Relaxed surfaces of LiAl5Te8 (C2)

Miller indices refer to the conventional cell with roughly a = 8.6 Å, b = 11.8 Å, c = 8.5 Å, beta = 90.3°. A slab's termination, or an adsorbate's site, needn't be the most stable one. Unless it was free, the lattice is the bulk crystal's, which may come from another functional.

A (001) slab (10 Al, 2 Li and 16 Te atoms), relaxed in r2SCAN+rVV10 with the first 14 atoms held:
28
Lattice="7.2955 0 0 -2.2977 6.9242 0 0 0 29.325" pbc="T T F"
Te 3.76 2.59 11.446
Te -1.102 5.833 11.4
Al 1.271 6.826 11.426
Te -0.054 2.663 13.516
Al 2.366 3.558 13.572
Te 2.453 6.137 13.627
Li -2.265 6.901 13.572
Te 3.724 2.54 15.698
Al -1.08 3.568 15.717
Te -0.885 6.133 15.744
Te 2.548 6.157 17.732
Al 2.496 3.501 17.856
Al -2.153 6.856 17.856
Te -0.009 2.615 17.979
Te -1.071 6.08 7.02
Te 3.629 2.464 7.159
Al 5.744 3.718 7.736
Te 2.493 6.096 9.152
Al 2.52 3.443 9.273
Al -2.196 6.775 9.252
Te 0.018 2.533 9.451
Al 3.603 0.002 19.993
Te 3.765 2.695 20.034
Te -1.045 5.867 19.969
Al 1.874 3.665 21.708
Li 0.049 0.094 22.085
Te 2.405 6.151 22.204
Te 0.01 2.618 22.845

A (111) slab (10 Al, 2 Li and 16 Te atoms), relaxed in r2SCAN+rVV10 with the first 12 atoms held:
28
Lattice="7.2955 0 0 2.3327 10.9854 0 0 0 23.7967" pbc="T T F"
Te 5.904 10.917 9.961
Te 8.398 5.344 10.083
Al 4.929 2.227 10.498
Al 2.188 7.602 10.644
Te 7.349 1.71 11.23
Te 4.783 7.261 11.267
Te 8.216 8.797 12.53
Te 3.535 3.279 12.583
Al 4.835 5.502 13.261
Li 9.595 10.971 13.291
Te 7.339 4.851 13.875
Te 4.877 10.449 13.852
Te 1.045 1.769 6.798
Te 5.872 7.558 7.187
Li 2.082 3.962 7.891
Te 4.798 3.775 8.441
Al 7.159 9.335 8.395
Te 2.43 9.151 8.491
Al 1.047 0.687 8.992
Al 6.005 5.931 9.233
Al 8.503 7.217 14.555
Al 3.72 1.682 14.735
Te 3.671 6.505 15.437
Al 5.344 8.547 15.401
Al 7.582 2.945 15.589
Te 6.045 0.957 15.701
Te 2.515 2.825 16.748
Te 7.41 8.079 16.758
